Relaxed point defects in ZnBeSi2N4 (P21)

Each is one defect in a periodic cell, named by the atoms that it adds and removes. Nearby atoms may have rearranged, and its site needn't be the most stable one. Unless it was free, the lattice is the bulk crystal's, which may come from another functional.

N in place of one Zn atom (Be16N65Si32Zn15, charge -2, atomic moments summing to 0.7 μB), loosely relaxed in r2SCAN:
128
Lattice="6.0141 9.6824 -0.0026 -6.0141 9.6824 0.0026 5.974 0 10.2421" pbc="T T T"
Si 0.739 4.825 0.419
Si -5.348 9.665 0.445
Si 0.695 9.671 0.399
Zn 3.779 9.672 0.444
Si 0.754 14.542 0.415
N 0.6 1.716 0.471
Zn -2.191 4.838 0.453
N 0.604 6.556 0.478
N -2.09 6.821 0.508
N 3.92 6.801 0.516
N 0.605 11.425 0.469
N 3.93 11.677 0.516
Zn -2.206 14.408 0.462
N 0.617 16.279 0.473
N -2.036 12.065 0.565
Be 0.776 2.388 2.091
N 0.804 4.211 2.07
Be 0.741 7.235 2.083
N 0.813 9.06 2.057
N 6.824 9.056 2.053
Be 0.734 12.066 2.082
N 0.8 13.905 2.055
Be 0.767 16.919 2.091
Si 3.796 7.236 2.18
Si -2.209 7.293 2.167
Si -2.2 12.139 2.202
Si 3.801 12.085 2.187
N -2.254 8.963 2.432
N 3.739 8.986 2.359
N 3.734 13.826 2.362
N 3.733 4.209 2.464
N 2.297 1.751 2.746
N 2.288 16.249 2.747
N 2.272 6.586 2.773
N 2.287 11.41 2.76
Si -3.733 9.677 2.876
Si 2.216 9.663 2.929
Si 2.217 14.514 2.928
Be -0.748 4.812 3.026
Si 2.208 4.845 2.961
N -0.792 6.62 3.043
Be -0.784 9.64 2.977
Be 5.275 9.643 3.038
N 5.222 6.646 3.056
N -0.791 11.491 3.062
N 5.216 11.47 3.063
Be -0.762 14.514 3.052
N 8.105 9.293 4.547
N 2.07 4.417 4.629
N -0.607 8.996 4.618
N 5.413 8.996 4.649
N 2.099 9.269 4.611
N 5.397 13.831 4.648
N 2.088 14.094 4.6
Zn 2.214 16.979 4.646
Zn 2.201 2.398 4.668
Si -0.738 7.262 4.673
Zn 2.209 7.262 4.686
Si 5.289 7.26 4.699
Si -0.735 12.103 4.693
Zn 2.213 12.09 4.673
Si 5.279 12.088 4.709
N -0.604 13.842 4.662
Zn -2.255 9.661 5.543
Si 0.682 9.681 5.507
Si 6.752 9.659 5.542
Si 0.709 14.524 5.546
N 3.894 1.997 5.629
Si 0.688 4.83 5.556
Zn 3.767 4.831 5.566
N 0.566 6.571 5.589
N 6.605 6.572 5.576
N 3.899 6.837 5.633
Zn 3.804 9.673 5.603
N 0.572 11.421 5.587
N 6.585 11.407 5.61
N 3.891 11.679 5.647
Zn 3.763 14.523 5.562
N 3.892 16.527 5.62
N 0.695 9.047 7.134
N 6.98 8.959 7.068
N 6.784 4.218 7.18
Be 0.699 7.218 7.203
Be 6.788 7.266 7.184
Be 6.706 12.019 7.232
Be 0.71 12.08 7.207
N 6.777 13.882 7.187
Si 3.76 2.394 7.302
Si 3.768 7.238 7.314
Si 3.74 12.095 7.321
Si 3.776 16.936 7.296
N 3.701 4.137 7.475
N 3.603 8.962 7.476
N 9.759 8.995 7.475
N 3.693 13.839 7.467
N 2.196 11.409 7.846
N 2.241 6.549 7.869
N 8.288 6.563 7.885
N 8.263 11.402 7.882
Si 8.209 9.641 8.036
Si 2.099 9.657 7.964
Si 2.187 4.811 8.057
Be 5.237 4.818 8.147
Be -0.791 9.635 8.13
Si 2.189 14.508 8.068
Be 5.254 14.505 8.134
N 5.184 1.791 8.173
N 5.174 6.616 8.176
N 5.093 11.489 8.248
N 5.196 16.321 8.164
Be 4.468 9.791 8.79
N 1.932 9.192 9.624
N 8.076 4.393 9.718
N 8.103 9.266 9.724
N 5.463 13.913 9.708
N 8.12 14.1 9.733
Si 5.27 2.411 9.812
N 5.395 4.144 9.764
Zn 2.232 7.217 9.799
Si 5.271 7.275 9.817
Zn 8.203 7.255 9.8
N 5.455 8.935 9.765
Zn 2.271 11.982 9.844
Zn 8.211 12.083 9.798
Si 5.273 12.173 9.841
Si 5.254 16.917 9.817
N 5.361 18.661 9.762
N 3.127 9.927 9.96

N in place of one Be atom (Be15N65Si32Zn16, charge +1), loosely relaxed in r2SCAN:
128
Lattice="6.0141 9.6824 -0.0026 -6.0141 9.6824 0.0026 5.974 0 10.2421" pbc="T T T"
Zn -2.23 4.828 0.444
Si 0.719 4.824 0.42
Si -5.276 9.682 0.422
Si 0.763 9.661 0.402
Zn 3.8 9.666 0.438
Zn -2.227 14.529 0.433
Si 0.717 14.517 0.428
N 0.598 1.735 0.481
N 0.601 6.556 0.459
N 3.923 6.846 0.51
N -2.101 6.866 0.533
Zn -2.193 9.672 0.466
N 0.597 11.4 0.485
N -2.104 11.666 0.527
N 3.914 11.674 0.509
N 0.6 16.26 0.479
N 1.043 8.917 1.919
Be 0.86 7.229 2.027
Be 0.727 2.391 2.096
N 0.786 4.211 2.068
Be 0.735 12.06 2.098
N 0.788 13.9 2.069
Be 0.751 16.903 2.098
N 0.857 18.731 2.061
Si -2.197 7.16 2.213
Si 3.819 7.248 2.184
Si -2.248 12.128 2.177
Si 3.788 12.08 2.178
N 3.708 4.175 2.343
N 3.796 8.995 2.372
N 3.719 13.825 2.359
N -2.212 8.964 2.531
N 2.28 1.737 2.781
N 2.304 6.566 2.763
N 2.278 11.399 2.759
N 2.282 16.25 2.775
Si 2.204 4.837 2.934
Si 2.253 9.65 2.895
Si 2.203 14.498 2.94
Be -0.747 4.769 3.022
Si -3.836 9.703 3.001
Be 5.26 9.66 3.045
Be -0.757 14.5 3.033
N -0.797 6.586 3.062
N 5.234 6.639 3.057
N 5.214 11.479 3.055
N -0.82 11.674 3.071
N -0.933 9.482 3.165
N -0.746 8.993 4.541
N 2.073 4.429 4.609
N 2.041 9.249 4.567
N 8.079 9.261 4.639
N 5.394 13.835 4.649
N 2.069 14.099 4.612
Zn 2.193 2.436 4.697
Si -0.78 7.159 4.685
Zn 2.2 7.248 4.663
Si 5.277 7.262 4.699
N 5.394 9.004 4.65
Zn 2.202 12.094 4.664
Si 5.27 12.095 4.699
Si -0.758 12.162 4.726
N -0.628 13.886 4.672
Zn 2.189 16.934 4.687
Si 0.694 9.713 5.501
N 3.883 2.007 5.642
Si 0.689 4.834 5.55
Zn 3.747 4.857 5.578
N 0.557 6.591 5.591
N 6.584 6.592 5.612
N 3.883 6.853 5.63
Zn -2.312 9.711 5.625
Zn 3.742 9.668 5.556
Si 6.684 9.686 5.568
N 0.551 11.429 5.578
N 6.579 11.424 5.604
N 3.88 11.673 5.631
Si 0.696 14.539 5.563
Zn 3.753 14.488 5.573
N 3.871 16.507 5.642
N 0.736 9.062 7.136
N 6.777 4.217 7.191
Be 0.703 7.229 7.213
Be 6.727 7.234 7.227
N 6.772 9.061 7.195
Be 0.708 12.075 7.224
Be 6.724 12.076 7.221
N 6.774 13.906 7.188
Si 3.762 2.421 7.32
Si 3.761 7.253 7.305
Si 3.762 12.082 7.307
Si 3.763 16.919 7.317
N 3.697 4.161 7.484
N 3.693 8.996 7.472
N 9.722 8.987 7.466
N 3.699 13.827 7.484
N 2.242 6.579 7.88
N 8.264 6.567 7.887
N 2.238 11.411 7.876
N 8.263 11.42 7.875
Si 2.178 9.669 8.04
Si 8.202 9.677 8.039
Si 2.18 4.833 8.062
Be -0.782 9.656 8.147
Si 2.184 14.505 8.064
N 5.186 1.798 8.174
Be 5.232 4.814 8.154
N 5.176 6.641 8.183
Be 5.232 9.654 8.154
N 5.18 11.474 8.184
Be 5.234 14.482 8.153
N 5.19 16.319 8.175
N 8.079 4.403 9.729
N 2.084 9.262 9.727
N 8.108 9.263 9.685
N 8.076 14.103 9.73
Si 5.257 2.413 9.819
N 5.376 4.153 9.768
Zn 2.187 7.252 9.797
Si 5.268 7.258 9.822
Zn 8.209 7.26 9.797
N 5.393 8.996 9.776
Zn 2.191 12.089 9.795
Si 5.261 12.09 9.828
Zn 8.2 12.093 9.8
N 5.381 13.831 9.773
Si 5.267 16.943 9.816
N 5.404 18.682 9.761

N in place of one Be atom (Be15N65Si32Zn16, charge +3), loosely relaxed in r2SCAN:
128
Lattice="6.0141 9.6824 -0.0026 -6.0141 9.6824 0.0026 5.974 0 10.2421" pbc="T T T"
Zn -2.197 9.667 0.347
Si 0.729 4.835 0.417
Zn -2.214 4.859 0.43
Si -5.287 9.685 0.409
Si 0.769 9.66 0.424
Zn 3.809 9.671 0.442
Zn -2.219 14.517 0.441
Si 0.733 14.528 0.405
N 0.595 1.737 0.481
N 0.608 6.567 0.459
N 3.928 6.828 0.507
N -2.09 6.926 0.537
N 0.611 11.418 0.497
N -2.101 11.631 0.527
N 3.92 11.682 0.508
N 0.606 16.258 0.476
Be 1.104 12.184 1.871
Be 0.847 7.241 2.035
N 0.963 8.966 1.971
N 0.852 13.871 2.043
N 0.84 18.709 2.042
Be 0.681 2.404 2.091
N 0.794 4.212 2.066
Si -2.381 12.048 2.137
Be 0.754 16.895 2.083
Si -2.165 7.186 2.212
Si 3.824 7.234 2.178
Si 3.832 12.097 2.174
N 3.759 13.845 2.347
N 3.743 4.065 2.381
N 3.783 8.985 2.371
N -2.18 9.088 2.56
N 2.308 11.415 2.738
N 2.179 1.738 2.789
N 2.32 6.537 2.752
N 2.316 16.276 2.772
Si 2.217 4.808 2.943
Si 2.241 9.649 2.88
Si 2.252 14.519 2.935
Be -0.715 4.769 3.015
N -0.763 6.636 3.045
N 5.239 6.602 3.049
Si -3.942 9.724 3.005
Be -0.741 14.456 3.019
Be 5.22 9.664 3.063
N 5.223 11.483 3.06
N -1.142 11.085 3.265
N -1.229 9.747 3.363
N -0.747 9.103 4.502
N 2.083 4.427 4.619
N 5.392 8.993 4.648
N 2.035 9.257 4.559
N 8.071 9.266 4.633
Zn 2.222 12.113 4.646
N -0.609 13.776 4.62
N 5.402 13.85 4.645
N 2.091 14.107 4.597
Zn 2.166 2.453 4.734
Si -0.765 7.176 4.664
Zn 2.216 7.248 4.65
Si 5.273 7.245 4.688
Si 5.268 12.108 4.706
Zn 2.17 16.928 4.688
Si -0.771 12.088 4.837
Si 0.747 9.737 5.541
Si 0.708 14.504 5.545
Zn 3.771 4.843 5.566
Si 0.694 4.851 5.55
N 0.564 6.619 5.575
N 6.573 6.557 5.595
N 3.885 6.835 5.624
Zn 3.75 9.67 5.559
Si 6.67 9.682 5.579
N 0.583 11.431 5.595
N 6.567 11.42 5.615
N 3.877 11.673 5.627
Zn 3.765 14.509 5.573
N 3.883 16.567 5.62
N 3.852 1.974 5.682
Zn -2.387 9.693 5.704
N 0.735 9.066 7.14
N 6.783 4.207 7.183
Be 0.706 7.231 7.211
Be 6.723 7.216 7.221
N 6.772 9.054 7.198
Be 6.715 12.082 7.228
N 6.776 13.917 7.184
Si 3.765 7.251 7.299
Be 0.725 12.094 7.256
Si 3.765 12.09 7.305
Si 3.769 16.92 7.32
Si 3.751 2.422 7.357
N 3.702 4.159 7.475
N 3.696 8.998 7.465
N 9.72 8.988 7.495
N 3.707 13.833 7.471
N 2.245 6.585 7.873
N 8.269 6.567 7.874
N 2.244 11.412 7.877
N 8.251 11.418 7.89
Si 2.186 4.843 8.049
Si 2.185 9.67 8.036
Be 5.245 9.658 8.141
Si 8.19 9.671 8.063
Si 2.194 14.508 8.056
Be 5.239 14.489 8.143
N 5.188 1.802 8.179
Be 5.236 4.821 8.151
N 5.181 6.642 8.177
Be -0.79 9.663 8.165
N 5.181 11.479 8.189
N 5.198 16.32 8.165
N 8.089 4.402 9.728
N 2.07 9.258 9.717
N 8.11 9.264 9.709
N 8.093 14.109 9.719
Si 5.262 2.424 9.818
N 5.384 4.164 9.765
Zn 2.185 7.249 9.787
Si 5.286 7.273 9.809
Zn 8.219 7.257 9.794
N 5.415 9.013 9.764
Zn 2.173 12.094 9.779
Si 5.265 12.101 9.826
Zn 8.227 12.102 9.768
N 5.386 13.831 9.776
Si 5.267 16.936 9.81
N 5.397 18.678 9.76

N in place of one Be atom (Be15N65Si32Zn16, charge -1), loosely relaxed in r2SCAN:
128
Lattice="6.0141 9.6824 -0.0026 -6.0141 9.6824 0.0026 5.974 0 10.2421" pbc="T T T"
Zn -2.234 4.816 0.446
Si 0.715 4.82 0.412
N 0.598 6.544 0.439
Si 0.757 9.639 0.398
Si -5.321 9.677 0.427
Si 0.71 14.52 0.426
N 0.584 1.739 0.473
N -2.105 6.8 0.489
N 3.909 6.846 0.514
Zn -2.195 9.669 0.502
Zn 3.772 9.656 0.474
N 0.592 11.385 0.493
N -2.101 11.676 0.53
N 3.901 11.673 0.513
Zn -2.23 14.519 0.455
N 0.584 16.26 0.465
N 1.083 8.851 1.876
Be 0.805 7.201 2.032
Be 0.722 2.39 2.097
N 0.775 4.215 2.061
N 6.697 9.072 2.066
Be 0.709 12.069 2.122
N 0.774 13.895 2.062
Be 0.71 16.907 2.096
Si -2.278 7.257 2.155
Si 3.782 7.27 2.192
N -2.537 8.906 2.247
Si -2.244 12.081 2.202
Si 3.77 12.074 2.188
N 3.701 4.152 2.353
N 3.746 9.006 2.395
N 3.704 13.82 2.359
N 2.245 1.73 2.762
N 2.285 6.548 2.77
N 2.254 11.41 2.772
N 2.239 16.217 2.753
Si 2.199 4.821 2.934
Si -3.872 9.651 2.906
Si 2.187 14.495 2.937
Be -0.778 4.818 3.013
N -0.832 6.64 3.02
Be 5.236 9.644 3.019
Si 2.151 9.659 2.956
Be -0.774 14.49 3.038
N 5.201 6.634 3.059
N 5.196 11.49 3.058
N -0.797 11.672 3.094
N -0.187 9.786 3.345
N 2.069 4.416 4.61
Si -0.747 7.253 4.636
N -0.564 9.035 4.633
N 2.129 9.247 4.648
N 8.072 9.266 4.591
N 5.39 13.85 4.639
N 2.074 14.098 4.617
Zn 2.202 16.945 4.639
Zn 2.205 2.409 4.67
Zn 2.213 7.255 4.671
Si 5.277 7.263 4.697
N 5.398 9 4.652
Zn 2.21 12.096 4.674
Si 5.271 12.108 4.693
Si -0.728 12.159 4.731
N -0.62 13.892 4.688
Si 0.685 4.85 5.539
Zn -2.258 9.693 5.489
Si 6.702 9.686 5.538
N 3.898 2.009 5.635
Zn 3.746 4.847 5.573
N 0.559 6.596 5.575
N 6.597 6.6 5.599
N 3.894 6.841 5.639
Si 0.752 9.724 5.555
Zn 3.792 9.677 5.586
N 6.58 11.428 5.595
N 0.581 11.454 5.626
N 3.893 11.686 5.642
Si 0.703 14.548 5.563
Zn 3.761 14.527 5.559
N 3.896 16.547 5.605
N 6.785 4.233 7.197
Be 0.715 7.247 7.204
Be 6.736 7.244 7.209
N 0.771 9.074 7.192
N 6.78 9.066 7.174
Be 0.725 12.087 7.232
Be 6.726 12.079 7.209
N 6.77 13.913 7.18
Si 3.765 2.415 7.306
Si 3.766 7.251 7.307
Si 3.772 12.094 7.313
Si 3.772 16.946 7.281
N 9.729 9.01 7.417
N 3.694 4.157 7.483
N 3.701 8.993 7.498
N 3.704 13.841 7.477
N 2.245 6.575 7.878
N 8.278 6.579 7.869
N 2.258 11.42 7.892
N 8.262 11.427 7.864
Si 8.214 9.68 8.009
Si 2.177 4.832 8.06
Be 5.235 4.814 8.149
Be -0.776 9.658 8.133
Si 2.187 9.674 8.078
Si 2.193 14.519 8.062
Be 5.233 14.493 8.149
N 5.181 1.801 8.175
N 5.186 6.636 8.167
Be 5.234 9.645 8.162
N 5.188 11.48 8.186
N 5.181 16.328 8.165
N 8.082 4.407 9.724
N 2.051 9.268 9.74
N 8.106 9.269 9.658
N 8.064 14.091 9.724
N 5.365 18.686 9.746
Si 5.245 2.409 9.819
N 5.375 4.144 9.759
Si 5.255 7.243 9.815
Zn 2.187 7.268 9.807
Zn 8.202 7.267 9.793
N 5.39 8.983 9.763
Zn 2.193 12.083 9.813
Si 5.259 12.085 9.837
Zn 8.186 12.08 9.799
N 5.376 13.832 9.769
Si 5.249 16.948 9.811

N in place of one Be atom (Be15N65Si32Zn16, charge -3), loosely relaxed in r2SCAN:
128
Lattice="6.0141 9.6824 -0.0026 -6.0141 9.6824 0.0026 5.974 0 10.2421" pbc="T T T"
Zn -2.232 4.826 0.448
Si 0.707 4.838 0.414
N 0.592 6.563 0.446
Si -5.305 9.686 0.426
Si 0.748 9.654 0.407
Zn 3.77 9.668 0.449
N 0.605 11.403 0.441
Si 0.734 14.54 0.411
Zn -2.217 14.569 0.435
N 0.583 1.75 0.472
N -2.098 6.811 0.499
N 3.909 6.88 0.508
Zn -2.183 9.678 0.496
N -2.113 11.68 0.464
N 3.901 11.689 0.513
N 0.592 16.275 0.458
N 1.015 8.92 1.889
Be 0.799 7.273 2.042
Be 0.747 12.088 2.043
N 0.87 13.901 2.003
Be 0.727 2.396 2.095
N 0.744 4.233 2.062
N 6.725 9.094 2.061
Si -2.257 12.134 2.12
Be 0.682 16.911 2.119
Si -2.258 7.272 2.175
Si 3.804 7.289 2.202
Si 3.77 12.08 2.191
N 3.601 4.184 2.268
N -2.481 8.929 2.256
N 3.733 9.037 2.364
N 3.725 13.828 2.361
N 2.27 1.731 2.741
N 2.275 6.588 2.763
N 2.255 11.413 2.765
N 2.256 16.236 2.761
Si 2.176 4.86 2.917
Si -3.839 9.654 2.902
Si 2.148 9.654 2.926
N -0.744 12.077 2.882
Si 2.205 14.512 2.931
Be -0.775 4.818 3.012
N -0.838 6.631 3.048
N 5.225 6.772 3.036
Be 5.235 9.635 3.017
Be -0.739 13.807 3.029
N 5.202 11.491 3.054
N -0.397 10.063 4.002
N 2.073 4.416 4.588
N 2.094 9.228 4.611
N 8.047 9.247 4.576
Si -0.682 11.783 4.621
N 5.396 13.836 4.642
N 2.073 14.097 4.601
Zn 2.24 2.412 4.653
Si -0.767 7.214 4.689
Zn 2.192 7.257 4.677
Si 5.273 7.265 4.673
N 5.375 9.019 4.669
Zn 2.196 12.096 4.676
Si 5.277 12.1 4.691
N -0.613 13.75 4.721
Zn 2.198 16.923 4.662
N -0.72 8.893 4.934
Si 0.698 4.829 5.537
Zn 3.801 4.806 5.507
Si 6.692 9.685 5.531
Si 0.683 9.767 5.476
Si 0.664 14.493 5.536
N 3.888 1.951 5.627
N 0.562 6.553 5.595
N 6.579 6.574 5.591
N 3.891 6.829 5.626
Zn -2.356 9.661 5.583
Zn 3.742 9.674 5.562
N 6.596 11.429 5.582
N 3.9 11.686 5.64
Zn 3.749 14.484 5.563
N 3.868 16.462 5.644
N 0.667 11.505 5.748
N 6.787 4.249 7.213
Be 6.732 7.223 7.196
Be 0.73 7.274 7.187
N 0.796 9.083 7.188
N 6.783 9.064 7.167
Be 6.744 12.073 7.199
N 6.786 13.896 7.177
Si 3.786 2.408 7.271
Si 3.769 7.248 7.289
Be 0.755 12.125 7.252
Si 3.777 12.09 7.313
Si 3.765 16.925 7.299
N 3.707 4.153 7.462
N 3.709 8.993 7.484
N 9.714 8.976 7.484
N 3.704 13.835 7.492
N 2.254 6.577 7.873
N 8.267 6.578 7.889
N 2.287 11.422 7.919
N 8.274 11.423 7.855
Si 2.199 4.832 8.035
Si 8.212 9.677 8.022
Be 5.245 4.812 8.132
Be 5.24 9.642 8.146
Be -0.747 9.651 8.117
Si 2.188 9.675 8.065
Si 2.185 14.524 8.067
N 5.181 1.803 8.183
N 5.184 6.638 8.166
N 5.209 11.485 8.161
Be 5.24 14.5 8.15
N 5.183 16.322 8.176
N 8.075 4.422 9.73
N 5.391 8.991 9.746
N 2.066 9.274 9.739
N 8.091 9.283 9.665
N 8.082 14.106 9.699
N 5.381 18.699 9.747
Si 5.242 2.417 9.814
N 5.374 4.154 9.755
Zn 2.196 7.277 9.802
Si 5.253 7.255 9.811
Zn 8.194 7.292 9.802
Zn 2.179 12.101 9.8
Si 5.265 12.096 9.809
Zn 8.2 12.093 9.771
N 5.39 13.845 9.765
Si 5.255 16.963 9.812

N in place of one Be atom (Be15N65Si32Zn16, charge +2, atomic moments summing to 0.8 μB), loosely relaxed in r2SCAN:
128
Lattice="6.0141 9.6824 -0.0026 -6.0141 9.6824 0.0026 5.974 0 10.2421" pbc="T T T"
Si 0.728 4.834 0.419
Zn -2.215 4.862 0.434
Si -5.287 9.681 0.415
Zn -2.2 9.663 0.389
Si 0.766 9.658 0.421
Zn 3.803 9.67 0.441
Zn -2.222 14.509 0.45
Si 0.729 14.527 0.408
N 0.596 1.734 0.48
N 0.607 6.566 0.459
N 3.928 6.826 0.508
N -2.092 6.913 0.533
N 0.611 11.412 0.489
N -2.101 11.644 0.529
N 3.922 11.682 0.511
N 0.605 16.259 0.476
Be 1.063 12.164 1.9
Be 0.846 7.243 2.039
N 0.987 8.955 1.96
N 0.842 13.879 2.047
Be 0.695 2.398 2.096
N 0.797 4.216 2.067
Be 0.753 16.902 2.089
N 0.833 18.716 2.052
Si -2.17 7.22 2.208
Si 3.826 7.237 2.178
Si -2.344 12.036 2.165
Si 3.832 12.099 2.177
N 3.752 13.847 2.349
N 3.743 4.073 2.381
N 3.788 8.986 2.369
N -2.22 9.083 2.53
N 2.313 11.411 2.743
N 2.183 1.739 2.784
N 2.321 6.542 2.753
N 2.312 16.284 2.768
Si 2.22 4.811 2.943
Si 2.246 9.648 2.889
Si 2.246 14.527 2.935
Be -0.724 4.789 3.018
N -0.771 6.647 3.047
Si -3.908 9.713 3.008
Be 5.241 9.653 3.049
Be -0.746 14.459 3.023
N 5.239 6.606 3.05
N 5.222 11.482 3.061
N -1.103 11.167 3.233
N -1.129 9.733 3.271
N -0.758 9.095 4.55
N 2.082 4.426 4.618
N 5.389 8.991 4.648
N 2.048 9.256 4.566
N 8.065 9.26 4.64
N -0.616 13.775 4.619
N 5.4 13.851 4.643
N 2.087 14.107 4.596
Zn 2.173 2.436 4.721
Si -0.763 7.216 4.666
Zn 2.217 7.248 4.652
Si 5.275 7.246 4.691
Zn 2.21 12.105 4.654
Si 5.27 12.108 4.704
Zn 2.18 16.93 4.694
Si -0.789 12.068 4.8
Si 0.692 4.856 5.546
Si 0.721 9.722 5.518
Si 0.697 14.499 5.539
Zn 3.771 4.834 5.567
N 0.562 6.62 5.575
N 6.575 6.556 5.596
N 3.888 6.832 5.626
Zn 3.747 9.671 5.557
Si 6.67 9.682 5.575
N 0.572 11.427 5.591
N 6.566 11.421 5.616
N 3.878 11.677 5.628
Zn 3.764 14.513 5.572
N 3.888 16.549 5.626
N 3.845 1.987 5.693
Zn -2.355 9.69 5.677
N 0.733 9.063 7.137
N 6.779 4.208 7.179
Be 0.705 7.235 7.208
Be 6.724 7.216 7.221
N 6.769 9.054 7.198
Be 0.717 12.083 7.24
Be 6.716 12.082 7.227
N 6.774 13.919 7.183
Si 3.765 7.25 7.299
Si 3.763 12.087 7.304
Si 3.768 16.923 7.316
Si 3.75 2.423 7.355
N 3.701 4.163 7.483
N 3.695 8.994 7.468
N 9.715 8.986 7.495
N 3.704 13.832 7.476
N 2.243 6.586 7.874
N 8.267 6.564 7.876
N 2.242 11.411 7.877
N 8.248 11.419 7.895
Si 2.184 4.844 8.05
Si 2.18 9.669 8.035
Be 5.24 9.655 8.146
Si 8.191 9.671 8.06
Si 2.188 14.504 8.057
Be 5.237 14.487 8.145
N 5.186 1.8 8.182
Be 5.235 4.818 8.151
N 5.181 6.641 8.179
Be -0.791 9.658 8.157
N 5.178 11.479 8.189
N 5.195 16.319 8.17
N 8.088 4.404 9.729
N 2.07 9.26 9.718
N 8.107 9.26 9.707
N 8.09 14.112 9.72
Si 5.265 2.423 9.82
N 5.384 4.163 9.767
Zn 2.187 7.252 9.788
Si 5.283 7.27 9.812
Zn 8.218 7.256 9.794
N 5.408 9.009 9.768
Zn 2.182 12.09 9.787
Si 5.263 12.095 9.83
Zn 8.224 12.102 9.778
N 5.386 13.83 9.777
Si 5.267 16.939 9.812
N 5.395 18.678 9.761

N in place of one Be atom (Be15N65Si32Zn16, charge -2, atomic moments summing to 0.7 μB), loosely relaxed in r2SCAN:
128
Lattice="6.0141 9.6824 -0.0026 -6.0141 9.6824 0.0026 5.974 0 10.2421" pbc="T T T"
Zn -2.232 4.83 0.445
Si 0.706 4.838 0.411
Si -5.303 9.686 0.431
Si 0.741 9.657 0.416
Zn 3.773 9.669 0.447
N 0.6 11.405 0.44
Si 0.732 14.534 0.408
Zn -2.222 14.565 0.423
N 0.581 1.748 0.468
N 0.594 6.566 0.45
N -2.097 6.82 0.506
N 3.91 6.875 0.504
Zn -2.185 9.676 0.504
N -2.122 11.68 0.455
N 3.9 11.687 0.509
N 0.593 16.27 0.46
N 0.986 8.944 1.923
Be 0.798 7.276 2.045
Be 0.748 12.087 2.035
N 0.858 13.898 2.009
Be 0.721 2.398 2.092
N 0.746 4.237 2.06
N 6.736 9.09 2.063
Si -2.276 12.139 2.106
Be 0.684 16.91 2.117
Si -2.255 7.28 2.178
Si 3.81 7.282 2.195
Si 3.773 12.085 2.186
N 3.608 4.187 2.266
N -2.448 8.95 2.294
N 3.74 9.032 2.361
N 3.725 13.833 2.359
N 2.263 1.736 2.74
N 2.277 6.593 2.76
N 2.258 11.411 2.764
N 2.261 16.243 2.761
Si 2.177 4.863 2.913
Si -3.84 9.661 2.91
Si 2.176 9.654 2.916
N -0.763 12.038 2.874
Si 2.205 14.516 2.927
Be -0.771 4.819 3.011
N 5.228 6.767 3.035
Be 5.244 9.638 3.017
Be -0.737 13.819 3.003
N -0.828 6.651 3.052
N 5.203 11.494 3.05
N -0.397 10.066 4.035
Zn 2.224 2.418 4.649
N 2.073 4.424 4.587
N 2.096 9.221 4.608
N 8.049 9.252 4.584
Si -0.714 11.866 4.616
N 5.393 13.846 4.641
N 2.076 14.098 4.599
Si -0.75 7.218 4.686
Zn 2.21 7.239 4.67
Si 5.276 7.265 4.669
N 5.377 9.019 4.668
Zn 2.199 12.1 4.666
Si 5.274 12.106 4.687
N -0.61 13.745 4.708
Zn 2.194 16.928 4.66
N -0.71 8.957 4.897
Si 0.698 4.834 5.537
Zn 3.799 4.813 5.507
Si 6.689 9.689 5.536
Si 0.669 14.497 5.531
N 3.883 1.95 5.619
N 0.568 6.569 5.597
N 6.579 6.571 5.588
N 3.897 6.829 5.626
Zn -2.379 9.663 5.621
Si 0.766 9.711 5.574
Zn 3.756 9.675 5.567
N 6.59 11.433 5.582
N 3.894 11.686 5.631
Zn 3.75 14.507 5.561
N 3.882 16.503 5.637
N 0.639 11.448 5.692
N 6.786 4.227 7.195
Be 0.73 7.239 7.211
Be 6.73 7.222 7.197
N 0.8 9.053 7.216
N 6.78 9.062 7.172
Be 0.733 12.099 7.234
Be 6.739 12.074 7.199
N 6.786 13.899 7.174
Si 3.779 2.405 7.27
Si 3.774 7.241 7.293
Si 3.773 12.09 7.303
Si 3.765 16.924 7.307
N 3.707 4.148 7.454
N 3.711 8.987 7.485
N 9.714 8.977 7.496
N 3.701 13.835 7.481
N 2.258 6.572 7.876
N 8.267 6.571 7.88
N 2.272 11.413 7.897
N 8.272 11.419 7.854
Si 2.2 4.827 8.036
Si 8.202 9.674 8.036
Be 5.242 4.808 8.13
Be 5.242 9.644 8.149
Be -0.766 9.654 8.143
Si 2.205 9.67 8.084
Si 2.181 14.515 8.057
Be 5.239 14.495 8.147
N 5.183 1.8 8.174
N 5.188 6.635 8.168
N 5.201 11.484 8.157
N 5.186 16.32 8.176
N 5.372 4.155 9.75
N 8.07 4.42 9.721
N 2.07 9.268 9.748
N 8.087 9.275 9.68
N 8.082 14.104 9.699
Si 5.242 2.418 9.812
Zn 2.196 7.266 9.806
Si 5.255 7.257 9.814
Zn 8.195 7.28 9.798
N 5.388 8.993 9.752
Zn 2.169 12.1 9.786
Si 5.26 12.096 9.804
Zn 8.198 12.093 9.773
N 5.387 13.843 9.759
Si 5.258 16.959 9.815
N 5.383 18.696 9.752
